Relaxed structures from a DFT study of the reaction H* + H* → H2(g) (recombinative desorption) at neighbouring atoms of two dimers in one row (Si-H and Ge-H) on otherwise clean Si0.75Ge0.25(001)-2×1, strained to the lattice of Si (−1.0%)

They can include metastable forms and reference structures, such as a clean host or a free molecule. Learned potentials proposed many of the starting structures, and made any amorphous part.

A slab (Ge29H34Si83), relaxed in r2SCAN+rVV10 with the first 64 atoms held:
146
Lattice="15.3748 0 0 0 15.3748 0 0 0 22.5" pbc="T T F"
H 1.922 0.796 6.033
H 5.766 0.796 6.033
H 9.609 0.796 6.033
H 13.453 0.758 6
H 1.922 3.047 6.033
H 5.766 3.047 6.033
H 9.609 3.047 6.033
H 13.453 3.085 6
H 1.922 4.64 6.033
H 5.766 4.64 6.033
H 9.609 4.602 6
H 13.453 4.602 6
H 1.922 6.891 6.033
H 5.766 6.891 6.033
H 9.609 6.929 6
H 13.453 6.929 6
H 1.922 8.446 6
H 5.766 8.483 6.033
H 9.609 8.483 6.033
H 13.453 8.483 6.033
H 5.766 10.735 6.033
H 9.609 10.735 6.033
H 13.453 10.735 6.033
H 1.922 10.773 6
H 1.922 12.327 6.033
H 5.766 12.327 6.033
H 9.609 12.327 6.033
H 13.453 12.327 6.033
H 1.922 14.579 6.033
H 5.766 14.579 6.033
H 9.609 14.579 6.033
H 13.453 14.579 6.033
Si 1.922 1.922 7.009
Si 5.766 1.922 7.009
Si 9.609 1.922 7.009
Ge 13.453 1.922 7.009
Si 1.922 5.766 7.009
Si 5.766 5.766 7.009
Ge 9.609 5.766 7.009
Ge 13.453 5.766 7.009
Ge 1.922 9.609 7.009
Si 5.766 9.609 7.009
Si 9.609 9.609 7.009
Si 13.453 9.609 7.009
Si 1.922 13.453 7.009
Si 5.766 13.453 7.009
Si 9.609 13.453 7.009
Si 13.453 13.453 7.009
Si 0 1.922 8.391
Ge 3.844 1.922 8.391
Si 7.687 1.922 8.391
Si 11.531 1.922 8.391
Ge 0 5.766 8.391
Si 3.844 5.766 8.391
Si 7.687 5.766 8.391
Si 11.531 5.766 8.391
Si 0 9.609 8.391
Si 3.844 9.609 8.391
Si 7.687 9.609 8.391
Si 11.531 9.609 8.391
Ge 0 13.453 8.391
Ge 3.844 13.453 8.391
Si 7.687 13.453 8.391
Si 11.531 13.453 8.391
Si 7.648 3.844 9.74
Si 11.596 3.845 9.745
Si 3.858 7.689 9.749
Si 7.685 11.527 9.735
Si 11.554 11.527 9.746
Si 7.632 0 9.76
Ge 11.548 0 9.791
Si 15.332 0.027 9.769
Si 15.351 3.817 9.78
Si 3.88 3.866 9.765
Ge 7.652 7.696 9.814
Ge 11.545 7.692 9.783
Si 15.365 7.711 9.76
Si 0.005 11.503 9.76
Si 3.88 11.509 9.758
Ge 3.857 15.371 9.845
Si 1.937 3.839 11.044
Si 1.918 7.691 11.047
Si 1.948 11.517 11.041
Si 9.615 11.514 11.042
Si 9.554 0.01 11.074
Ge 9.623 3.867 11.06
Si 1.857 15.372 11.102
Si 13.47 0.024 11.229
Si 5.775 3.845 11.182
Si 13.464 3.82 11.222
Si 5.704 7.681 11.22
Si 9.622 7.715 11.15
Ge 5.794 11.549 11.222
Ge 13.472 11.515 11.223
Ge 13.491 7.685 11.254
Si 5.781 15.355 11.257
Si 9.533 13.439 12.347
Si 1.904 1.934 12.398
Si 9.601 1.913 12.423
Si 1.905 5.762 12.374
Si 9.674 5.791 12.444
Si 1.926 9.611 12.389
Si 1.925 13.425 12.394
Si 9.618 9.663 12.475
Si 13.412 1.919 12.643
Ge 5.722 5.748 12.648
Si 13.541 13.484 12.594
Ge 5.725 1.939 12.657
Ge 13.428 5.717 12.723
Ge 5.748 9.575 12.687
Si 13.473 9.605 12.692
Si 5.774 13.474 12.68
Ge 11.5 13.458 13.843
Si 11.426 2.031 13.946
Si 3.69 2.078 13.942
Si 3.685 5.648 13.936
Si 0.127 5.871 13.938
Si 0.112 9.5 13.929
Si 3.75 13.322 13.908
Si 0.114 13.543 13.939
Si 7.795 13.534 13.917
Ge 0.05 1.828 13.975
Ge 7.774 1.805 14.005
Si 11.387 5.745 14.01
Ge 7.796 5.86 13.96
Si 11.503 9.395 13.984
Si 7.796 9.538 13.95
Si 3.705 9.707 13.956
Si 10.456 0.042 14.668
Si 1.014 3.866 14.717
Si 2.823 7.683 14.67
Si 10.689 11.419 14.674
Si 0.977 11.522 14.685
Ge 2.862 15.368 14.728
Ge 8.776 3.834 14.848
Ge 8.307 11.54 15.118
Si 8.523 7.729 15.242
Si 3.234 3.861 15.437
Si 11.081 3.852 15.428
Si 0.61 7.689 15.394
Si 8.267 15.295 15.437
Ge 10.997 7.612 15.547
Ge 3.264 11.536 15.534
Si 0.57 15.331 15.453
H 7.812 7.723 16.555
H 8.027 11.574 16.625

A slab (Ge29H34Si83), relaxed in r2SCAN+rVV10 with the first 64 atoms held:
146
Lattice="15.3748 0 0 0 15.3748 0 0 0 22.5" pbc="T T F"
H 1.922 0.796 6.033
H 5.766 0.796 6.033
H 9.609 0.796 6.033
H 13.453 0.758 6
H 1.922 3.047 6.033
H 5.766 3.047 6.033
H 9.609 3.047 6.033
H 13.453 3.085 6
H 1.922 4.64 6.033
H 5.766 4.64 6.033
H 9.609 4.602 6
H 13.453 4.602 6
H 1.922 6.891 6.033
H 5.766 6.891 6.033
H 9.609 6.929 6
H 13.453 6.929 6
H 1.922 8.446 6
H 5.766 8.483 6.033
H 9.609 8.483 6.033
H 13.453 8.483 6.033
H 5.766 10.735 6.033
H 9.609 10.735 6.033
H 13.453 10.735 6.033
H 1.922 10.773 6
H 1.922 12.327 6.033
H 5.766 12.327 6.033
H 9.609 12.327 6.033
H 13.453 12.327 6.033
H 1.922 14.579 6.033
H 5.766 14.579 6.033
H 9.609 14.579 6.033
H 13.453 14.579 6.033
Si 1.922 1.922 7.009
Si 5.766 1.922 7.009
Si 9.609 1.922 7.009
Ge 13.453 1.922 7.009
Si 1.922 5.766 7.009
Si 5.766 5.766 7.009
Ge 9.609 5.766 7.009
Ge 13.453 5.766 7.009
Ge 1.922 9.609 7.009
Si 5.766 9.609 7.009
Si 9.609 9.609 7.009
Si 13.453 9.609 7.009
Si 1.922 13.453 7.009
Si 5.766 13.453 7.009
Si 9.609 13.453 7.009
Si 13.453 13.453 7.009
Si 0 1.922 8.391
Ge 3.844 1.922 8.391
Si 7.687 1.922 8.391
Si 11.531 1.922 8.391
Ge 0 5.766 8.391
Si 3.844 5.766 8.391
Si 7.687 5.766 8.391
Si 11.531 5.766 8.391
Si 0 9.609 8.391
Si 3.844 9.609 8.391
Si 7.687 9.609 8.391
Si 11.531 9.609 8.391
Ge 0 13.453 8.391
Ge 3.844 13.453 8.391
Si 7.687 13.453 8.391
Si 11.531 13.453 8.391
Si 7.604 3.848 9.742
Si 11.555 3.841 9.743
Si 3.896 7.688 9.745
Si 7.66 11.527 9.742
Si 11.537 11.528 9.738
Ge 3.896 0.001 9.832
Si 7.672 -0.001 9.759
Ge 11.582 0 9.796
Si 15.357 0.028 9.769
Si 15.319 3.816 9.775
Si 3.841 3.868 9.773
Si 0.028 7.712 9.762
Ge 7.681 7.689 9.809
Ge 11.576 7.69 9.789
Si 3.843 11.508 9.76
Si 15.349 11.506 9.762
Si 1.968 7.692 11.044
Si 9.598 11.495 11.033
Si 1.903 0.012 11.077
Si 9.597 -0.001 11.087
Si 1.885 3.84 11.055
Ge 9.571 3.851 11.059
Si 1.905 11.528 11.052
Si 13.511 0.019 11.242
Si 13.42 3.811 11.204
Si 5.726 3.863 11.195
Si 5.746 7.675 11.219
Si 9.65 7.683 11.151
Ge 5.749 11.544 11.222
Ge 13.435 11.526 11.224
Si 5.825 15.371 11.241
Ge 13.536 7.698 11.258
Si 1.902 1.925 12.399
Si 9.586 1.904 12.437
Si 1.911 5.767 12.381
Si 1.923 9.61 12.39
Si 9.619 9.636 12.449
Si 9.592 13.412 12.351
Si 1.92 13.458 12.38
Si 9.611 5.762 12.467
Ge 5.721 1.942 12.646
Si 13.405 1.923 12.638
Si 5.743 13.486 12.647
Si 13.519 13.483 12.622
Ge 13.457 5.71 12.694
Ge 5.756 5.765 12.68
Ge 5.755 9.572 12.689
Si 13.477 9.618 12.695
Si 3.69 1.831 13.939
Si 11.414 1.842 13.93
Si 3.701 5.874 13.936
Si 7.809 9.55 13.942
Si 0.118 9.723 13.936
Si 0.116 13.336 13.92
Si 7.768 13.459 13.858
Si 3.733 13.599 13.905
Ge 11.482 13.583 13.897
Ge 0.04 2.027 13.969
Ge 7.737 2.095 14.042
Si 0.136 5.649 13.953
Ge 7.819 5.758 14.028
Si 11.429 5.853 13.984
Si 11.485 9.443 13.959
Si 3.707 9.451 13.951
Si 8.698 0.056 14.666
Si 2.827 3.857 14.675
Si 10.544 3.855 14.715
Si 0.991 7.689 14.676
Ge 2.872 11.533 14.727
Si 10.761 11.491 14.68
Si 0.982 15.353 14.693
Ge 8.38 11.537 15.13
Si 8.468 7.717 15.224
Si 10.911 0.032 15.404
Si 3.201 7.664 15.418
Si 0.572 11.536 15.419
Ge 3.268 0.008 15.534
Si 0.627 3.873 15.456
Ge 10.957 7.673 15.561
Ge 8.297 3.905 15.661
H 7.8 7.76 16.56
H 8.04 11.601 16.621

A slab (Ge29H32Si83), relaxed in r2SCAN+rVV10 with the first 64 atoms held:
144
Lattice="15.3748 0 0 0 15.3748 0 0 0 22.5" pbc="T T F"
H 1.922 0.796 6.033
H 5.766 0.796 6.033
H 9.609 0.796 6.033
H 13.453 0.758 6
H 1.922 3.047 6.033
H 5.766 3.047 6.033
H 9.609 3.047 6.033
H 13.453 3.085 6
H 1.922 4.64 6.033
H 5.766 4.64 6.033
H 9.609 4.602 6
H 13.453 4.602 6
H 1.922 6.891 6.033
H 5.766 6.891 6.033
H 9.609 6.929 6
H 13.453 6.929 6
H 1.922 8.446 6
H 5.766 8.483 6.033
H 9.609 8.483 6.033
H 13.453 8.483 6.033
H 5.766 10.735 6.033
H 9.609 10.735 6.033
H 13.453 10.735 6.033
H 1.922 10.773 6
H 1.922 12.327 6.033
H 5.766 12.327 6.033
H 9.609 12.327 6.033
H 13.453 12.327 6.033
H 1.922 14.579 6.033
H 5.766 14.579 6.033
H 9.609 14.579 6.033
H 13.453 14.579 6.033
Si 1.922 1.922 7.009
Si 5.766 1.922 7.009
Si 9.609 1.922 7.009
Ge 13.453 1.922 7.009
Si 1.922 5.766 7.009
Si 5.766 5.766 7.009
Ge 9.609 5.766 7.009
Ge 13.453 5.766 7.009
Ge 1.922 9.609 7.009
Si 5.766 9.609 7.009
Si 9.609 9.609 7.009
Si 13.453 9.609 7.009
Si 1.922 13.453 7.009
Si 5.766 13.453 7.009
Si 9.609 13.453 7.009
Si 13.453 13.453 7.009
Si 0 1.922 8.391
Ge 3.844 1.922 8.391
Si 7.687 1.922 8.391
Si 11.531 1.922 8.391
Ge 0 5.766 8.391
Si 3.844 5.766 8.391
Si 7.687 5.766 8.391
Si 11.531 5.766 8.391
Si 0 9.609 8.391
Si 3.844 9.609 8.391
Si 7.687 9.609 8.391
Si 11.531 9.609 8.391
Ge 0 13.453 8.391
Ge 3.844 13.453 8.391
Si 7.687 13.453 8.391
Si 11.531 13.453 8.391
Si 7.602 3.848 9.738
Si 11.557 3.845 9.742
Si 3.895 7.69 9.747
Si 7.652 11.528 9.741
Si 11.532 11.529 9.739
Si 7.678 0 9.764
Ge 11.586 -0.001 9.797
Si 15.36 0.026 9.773
Si 15.321 3.816 9.774
Si 3.838 3.867 9.769
Si 0.024 7.714 9.763
Ge 7.676 7.685 9.799
Ge 11.58 7.687 9.786
Si 3.84 11.51 9.763
Si 15.347 11.507 9.763
Ge 3.908 15.372 9.839
Si 1.965 7.698 11.045
Si 9.589 11.517 11.028
Si 1.91 0.011 11.079
Si 1.886 3.839 11.054
Ge 9.569 3.848 11.053
Si 9.642 7.688 11.13
Si 1.902 11.534 11.055
Si 9.603 15.367 11.089
Si 13.512 0.008 11.247
Si 5.723 3.848 11.189
Si 13.423 3.808 11.203
Si 5.751 7.691 11.217
Ge 13.433 11.529 11.224
Ge 5.744 11.556 11.227
Ge 13.533 7.709 11.265
Si 5.839 15.356 11.258
Si 1.909 1.926 12.4
Si 9.591 1.909 12.429
Si 1.91 5.769 12.375
Si 1.924 9.615 12.393
Si 9.627 9.631 12.418
Si 9.586 13.42 12.376
Si 1.922 13.462 12.392
Si 9.624 5.771 12.459
Si 13.412 1.919 12.633
Ge 5.727 5.765 12.649
Si 13.505 13.473 12.638
Ge 5.729 1.936 12.652
Ge 13.473 5.712 12.688
Ge 5.771 9.584 12.693
Si 13.47 9.63 12.706
Si 5.786 13.477 12.687
Si 3.696 1.825 13.945
Si 11.425 1.827 13.922
Si 3.693 5.873 13.936
Si 3.715 9.461 13.95
Si 11.458 9.51 13.947
Si 0.117 9.728 13.942
Si 0.109 13.33 13.929
Si 7.804 13.335 13.935
Ge 11.471 13.547 13.925
Si 3.747 13.597 13.908
Ge 0.047 2.024 13.964
Ge 7.758 2.045 14.034
Si 0.145 5.647 13.956
Ge 7.766 5.683 14.031
Si 11.446 5.849 13.975
Si 7.822 9.728 13.963
Si 2.828 3.849 14.677
Si 10.574 3.84 14.715
Si 0.994 7.693 14.674
Si 8.703 7.728 14.709
Ge 2.875 11.539 14.734
Si 10.562 11.508 14.703
Si 0.975 15.346 14.699
Si 8.694 15.357 14.662
Si 10.913 0.022 15.401
Si 3.205 7.67 15.413
Si 0.575 11.535 15.43
Ge 3.263 0.002 15.536
Si 0.629 3.868 15.458
Ge 10.99 7.695 15.541
Ge 8.274 11.543 15.562
Ge 8.318 3.856 15.677

A slab (Ge29H32Si83), relaxed in r2SCAN+rVV10 with the first 64 atoms held:
144
Lattice="15.3748 0 0 0 15.3748 0 0 0 22.5" pbc="T T F"
H 1.922 0.796 6.033
H 5.766 0.796 6.033
H 9.609 0.796 6.033
H 13.453 0.758 6
H 1.922 3.047 6.033
H 5.766 3.047 6.033
H 9.609 3.047 6.033
H 13.453 3.085 6
H 1.922 4.64 6.033
H 5.766 4.64 6.033
H 9.609 4.602 6
H 13.453 4.602 6
H 1.922 6.891 6.033
H 5.766 6.891 6.033
H 9.609 6.929 6
H 13.453 6.929 6
H 1.922 8.446 6
H 5.766 8.483 6.033
H 9.609 8.483 6.033
H 13.453 8.483 6.033
H 5.766 10.735 6.033
H 9.609 10.735 6.033
H 13.453 10.735 6.033
H 1.922 10.773 6
H 1.922 12.327 6.033
H 5.766 12.327 6.033
H 9.609 12.327 6.033
H 13.453 12.327 6.033
H 1.922 14.579 6.033
H 5.766 14.579 6.033
H 9.609 14.579 6.033
H 13.453 14.579 6.033
Si 1.922 1.922 7.009
Si 5.766 1.922 7.009
Si 9.609 1.922 7.009
Ge 13.453 1.922 7.009
Si 1.922 5.766 7.009
Si 5.766 5.766 7.009
Ge 9.609 5.766 7.009
Ge 13.453 5.766 7.009
Ge 1.922 9.609 7.009
Si 5.766 9.609 7.009
Si 9.609 9.609 7.009
Si 13.453 9.609 7.009
Si 1.922 13.453 7.009
Si 5.766 13.453 7.009
Si 9.609 13.453 7.009
Si 13.453 13.453 7.009
Si 0 1.922 8.391
Ge 3.844 1.922 8.391
Si 7.687 1.922 8.391
Si 11.531 1.922 8.391
Ge 0 5.766 8.391
Si 3.844 5.766 8.391
Si 7.687 5.766 8.391
Si 11.531 5.766 8.391
Si 0 9.609 8.391
Si 3.844 9.609 8.391
Si 7.687 9.609 8.391
Si 11.531 9.609 8.391
Ge 0 13.453 8.391
Ge 3.844 13.453 8.391
Si 7.687 13.453 8.391
Si 11.531 13.453 8.391
Si 7.647 3.847 9.739
Si 11.605 3.844 9.738
Si 7.697 11.529 9.738
Si 11.572 11.53 9.741
Si 7.633 0.001 9.761
Ge 11.549 -0.001 9.794
Si 15.323 0.025 9.778
Si 15.36 3.817 9.773
Si 3.885 3.867 9.768
Si 3.849 7.69 9.75
Ge 7.622 7.685 9.797
Ge 11.527 7.689 9.782
Si 15.35 7.715 9.766
Si 0.013 11.506 9.76
Si 3.89 11.508 9.763
Ge 3.855 15.37 9.847
Si 1.94 3.838 11.044
Ge 9.631 3.849 11.045
Si 1.907 7.696 11.047
Si 1.956 11.519 11.043
Si 9.635 11.529 11.032
Si 9.579 7.695 11.121
Si 1.854 15.37 11.105
Si 9.554 15.373 11.074
Si 5.78 3.849 11.192
Si 13.475 3.811 11.207
Si 5.692 7.686 11.226
Ge 5.809 11.548 11.23
Ge 13.487 11.536 11.225
Si 13.461 0.013 11.25
Ge 13.464 7.714 11.263
Si 5.782 15.352 11.259
Si 1.906 1.933 12.4
Si 9.61 1.907 12.411
Si 1.899 5.764 12.368
Si 9.624 5.776 12.437
Si 1.926 9.612 12.393
Si 9.627 9.635 12.409
Si 1.931 13.424 12.401
Si 9.605 13.441 12.372
Si 13.413 1.925 12.643
Si 13.506 13.482 12.642
Ge 5.727 1.936 12.657
Ge 13.459 5.719 12.69
Ge 5.714 5.757 12.662
Ge 5.763 9.58 12.704
Si 13.459 9.635 12.706
Si 5.79 13.471 12.688
Si 11.425 2.044 13.934
Si 3.692 2.077 13.942
Si 3.671 5.652 13.938
Si 0.133 5.873 13.944
Si 0.108 9.519 13.929
Si 11.442 9.763 13.939
Si 3.761 13.322 13.915
Ge 11.476 13.356 13.932
Si 0.112 13.543 13.94
Si 7.82 13.565 13.924
Ge 0.051 1.829 13.975
Ge 7.782 1.791 13.989
Si 11.421 5.611 13.969
Ge 7.779 5.911 14.001
Si 7.827 9.469 13.96
Si 3.708 9.706 13.964
Si 10.542 0.022 14.67
Si 1.014 3.863 14.719
Si 2.808 7.688 14.672
Si 0.986 11.533 14.694
Ge 2.865 15.367 14.73
Ge 8.72 3.846 14.844
Ge 10.591 7.696 14.762
Ge 8.693 11.521 14.754
Si 3.233 3.862 15.437
Si 0.594 7.701 15.395
Si 8.339 15.314 15.442
Si 11.039 3.82 15.476
Si 8.305 7.739 15.499
Ge 3.274 11.536 15.542
Si 10.995 11.529 15.475
Si 0.574 15.331 15.451

A slab (Ge29H36Si83), relaxed in r2SCAN+rVV10 with the first 64 atoms held:
148
Lattice="15.3748 0 0 0 15.3748 0 0 0 22.5" pbc="T T F"
H 1.922 0.796 6.033
H 5.766 0.796 6.033
H 9.609 0.796 6.033
H 13.453 0.758 6
H 1.922 3.047 6.033
H 5.766 3.047 6.033
H 9.609 3.047 6.033
H 13.453 3.085 6
H 1.922 4.64 6.033
H 5.766 4.64 6.033
H 9.609 4.602 6
H 13.453 4.602 6
H 1.922 6.891 6.033
H 5.766 6.891 6.033
H 9.609 6.929 6
H 13.453 6.929 6
H 1.922 8.446 6
H 5.766 8.483 6.033
H 9.609 8.483 6.033
H 13.453 8.483 6.033
H 5.766 10.735 6.033
H 9.609 10.735 6.033
H 13.453 10.735 6.033
H 1.922 10.773 6
H 1.922 12.327 6.033
H 5.766 12.327 6.033
H 9.609 12.327 6.033
H 13.453 12.327 6.033
H 1.922 14.579 6.033
H 5.766 14.579 6.033
H 9.609 14.579 6.033
H 13.453 14.579 6.033
Si 1.922 1.922 7.009
Si 5.766 1.922 7.009
Si 9.609 1.922 7.009
Ge 13.453 1.922 7.009
Si 1.922 5.766 7.009
Si 5.766 5.766 7.009
Ge 9.609 5.766 7.009
Ge 13.453 5.766 7.009
Ge 1.922 9.609 7.009
Si 5.766 9.609 7.009
Si 9.609 9.609 7.009
Si 13.453 9.609 7.009
Si 1.922 13.453 7.009
Si 5.766 13.453 7.009
Si 9.609 13.453 7.009
Si 13.453 13.453 7.009
Si 0 1.922 8.391
Ge 3.844 1.922 8.391
Si 7.687 1.922 8.391
Si 11.531 1.922 8.391
Ge 0 5.766 8.391
Si 3.844 5.766 8.391
Si 7.687 5.766 8.391
Si 11.531 5.766 8.391
Si 0 9.609 8.391
Si 3.844 9.609 8.391
Si 7.687 9.609 8.391
Si 11.531 9.609 8.391
Ge 0 13.453 8.391
Ge 3.844 13.453 8.391
Si 7.687 13.453 8.391
Si 11.531 13.453 8.391
Si 7.608 3.847 9.742
Si 11.558 3.841 9.74
Si 3.892 7.689 9.747
Si 7.663 11.527 9.741
Si 11.539 11.528 9.738
Ge 3.901 0 9.837
Si 7.678 0.003 9.763
Ge 11.58 0.001 9.8
Si 15.354 0.026 9.776
Si 15.325 3.814 9.772
Si 3.844 3.867 9.772
Si 0.02 7.714 9.765
Ge 7.666 7.684 9.794
Ge 11.567 7.688 9.785
Si 3.843 11.509 9.764
Si 15.35 11.508 9.763
Si 1.962 7.694 11.046
Si 9.599 11.509 11.031
Si 1.906 0.01 11.079
Si 1.89 3.838 11.053
Ge 9.577 3.837 11.057
Si 9.626 7.69 11.124
Si 1.905 11.531 11.055
Si 9.598 15.369 11.096
Si 13.426 3.801 11.197
Si 5.729 3.856 11.196
Si 5.745 7.681 11.22
Ge 13.439 11.537 11.226
Ge 5.753 11.55 11.223
Si 5.834 15.365 11.25
Si 13.505 0.006 11.255
Ge 13.522 7.714 11.261
Si 1.91 1.925 12.399
Si 1.911 5.766 12.376
Si 9.594 5.768 12.428
Si 1.924 9.612 12.393
Si 9.629 9.624 12.41
Si 9.621 13.419 12.361
Si 1.921 13.46 12.39
Si 9.595 1.906 12.451
Si 13.411 1.92 12.641
Ge 5.731 1.939 12.655
Ge 13.485 5.709 12.669
Ge 5.745 5.762 12.67
Ge 5.766 9.582 12.689
Si 13.473 9.632 12.703
Si 5.769 13.481 12.666
Si 13.489 13.477 12.654
Si 3.695 1.829 13.944
Si 11.432 5.757 13.913
Si 3.697 5.872 13.935
Si 3.713 9.458 13.95
Si 7.836 9.609 13.925
Si 11.442 9.627 13.91
Si 0.118 9.731 13.942
Si 0.108 13.336 13.925
Si 7.807 13.436 13.874
Ge 11.438 13.511 13.919
Si 3.745 13.599 13.907
Si 11.431 1.816 13.951
Ge 0.049 2.025 13.966
Si 0.146 5.646 13.957
Ge 7.813 5.721 14.012
Ge 7.753 2.066 14.057
Si 8.735 0.033 14.686
Si 10.518 3.795 14.745
Si 2.823 3.853 14.676
Si 0.99 7.695 14.675
Ge 2.878 11.538 14.732
Si 0.985 15.348 14.695
Si 8.383 7.719 15.18
Ge 10.82 7.694 15.187
Ge 8.448 11.544 15.188
Si 10.887 11.537 15.151
Si 3.201 7.667 15.413
Si 0.579 11.54 15.425
Si 10.944 15.372 15.399
Ge 3.271 0.005 15.535
Si 0.624 3.868 15.463
Ge 8.271 3.89 15.677
H 11.427 11.532 16.541
H 11.426 7.677 16.597
H 7.864 7.76 16.578
H 7.859 11.577 16.603

A slab (Ge29H34Si83), relaxed in r2SCAN+rVV10 with the first 64 atoms held:
146
Lattice="15.3748 0 0 0 15.3748 0 0 0 22.5" pbc="T T F"
H 1.922 0.796 6.033
H 5.766 0.796 6.033
H 9.609 0.796 6.033
H 13.453 0.758 6
H 1.922 3.047 6.033
H 5.766 3.047 6.033
H 9.609 3.047 6.033
H 13.453 3.085 6
H 1.922 4.64 6.033
H 5.766 4.64 6.033
H 9.609 4.602 6
H 13.453 4.602 6
H 1.922 6.891 6.033
H 5.766 6.891 6.033
H 9.609 6.929 6
H 13.453 6.929 6
H 1.922 8.446 6
H 5.766 8.483 6.033
H 9.609 8.483 6.033
H 13.453 8.483 6.033
H 5.766 10.735 6.033
H 9.609 10.735 6.033
H 13.453 10.735 6.033
H 1.922 10.773 6
H 1.922 12.327 6.033
H 5.766 12.327 6.033
H 9.609 12.327 6.033
H 13.453 12.327 6.033
H 1.922 14.579 6.033
H 5.766 14.579 6.033
H 9.609 14.579 6.033
H 13.453 14.579 6.033
Si 1.922 1.922 7.009
Si 5.766 1.922 7.009
Si 9.609 1.922 7.009
Ge 13.453 1.922 7.009
Si 1.922 5.766 7.009
Si 5.766 5.766 7.009
Ge 9.609 5.766 7.009
Ge 13.453 5.766 7.009
Ge 1.922 9.609 7.009
Si 5.766 9.609 7.009
Si 9.609 9.609 7.009
Si 13.453 9.609 7.009
Si 1.922 13.453 7.009
Si 5.766 13.453 7.009
Si 9.609 13.453 7.009
Si 13.453 13.453 7.009
Si 0 1.922 8.391
Ge 3.844 1.922 8.391
Si 7.687 1.922 8.391
Si 11.531 1.922 8.391
Ge 0 5.766 8.391
Si 3.844 5.766 8.391
Si 7.687 5.766 8.391
Si 11.531 5.766 8.391
Si 0 9.609 8.391
Si 3.844 9.609 8.391
Si 7.687 9.609 8.391
Si 11.531 9.609 8.391
Ge 0 13.453 8.391
Ge 3.844 13.453 8.391
Si 7.687 13.453 8.391
Si 11.531 13.453 8.391
Si 7.606 3.848 9.74
Si 11.557 3.842 9.74
Si 3.891 7.689 9.746
Si 7.668 11.526 9.748
Si 11.538 11.527 9.74
Ge 3.899 0 9.835
Si 7.674 0.002 9.76
Ge 11.579 0 9.8
Si 15.354 0.026 9.774
Si 15.326 3.815 9.771
Si 3.843 3.867 9.771
Si 0.022 7.714 9.763
Ge 7.668 7.685 9.797
Ge 11.565 7.689 9.788
Si 3.844 11.509 9.763
Si 15.352 11.508 9.762
Si 1.962 7.694 11.046
Si 9.606 11.501 11.047
Si 1.904 0.01 11.079
Si 1.89 3.838 11.054
Ge 9.575 3.839 11.056
Si 9.627 7.685 11.134
Si 1.906 11.532 11.054
Si 9.593 15.367 11.092
Si 13.427 3.801 11.193
Si 5.726 3.855 11.194
Si 5.744 7.68 11.218
Ge 13.441 11.539 11.223
Ge 5.752 11.552 11.223
Si 5.83 15.367 11.246
Si 13.506 0.01 11.251
Ge 13.524 7.714 11.258
Si 1.907 1.925 12.4
Si 9.59 1.903 12.441
Si 1.913 5.767 12.376
Si 9.593 5.766 12.443
Si 1.924 9.613 12.391
Si 9.621 9.613 12.436
Si 9.616 13.419 12.364
Si 1.92 13.461 12.39
Si 13.411 1.923 12.638
Si 13.497 13.481 12.648
Ge 5.728 1.939 12.654
Ge 13.494 5.709 12.665
Ge 5.742 5.761 12.668
Ge 5.757 9.582 12.687
Si 13.485 9.633 12.697
Si 5.764 13.486 12.663
Si 3.693 1.829 13.944
Si 11.425 1.826 13.935
Si 11.45 5.756 13.919
Si 3.697 5.872 13.936
Si 3.709 9.458 13.95
Si 7.815 9.605 13.935
Si 11.468 9.628 13.919
Si 0.122 9.735 13.942
Si 0.109 13.338 13.926
Si 7.798 13.445 13.872
Ge 11.451 13.536 13.913
Si 3.741 13.602 13.908
Ge 0.047 2.027 13.968
Si 0.149 5.647 13.958
Ge 7.803 5.715 14.014
Ge 7.75 2.07 14.05
Si 8.734 0.04 14.681
Si 10.521 3.806 14.735
Si 2.825 3.853 14.678
Si 0.99 7.696 14.675
Ge 2.875 11.54 14.731
Si 0.979 15.351 14.701
Si 10.868 11.549 15.089
Si 8.363 7.713 15.18
Ge 10.813 7.691 15.171
Ge 8.435 11.548 15.179
Si 10.946 0.016 15.395
Si 3.2 7.668 15.413
Si 0.577 11.543 15.429
Ge 3.267 0.007 15.538
Si 0.626 3.869 15.463
Ge 8.275 3.888 15.678
H 7.853 7.746 16.581
H 7.87 11.589 16.604
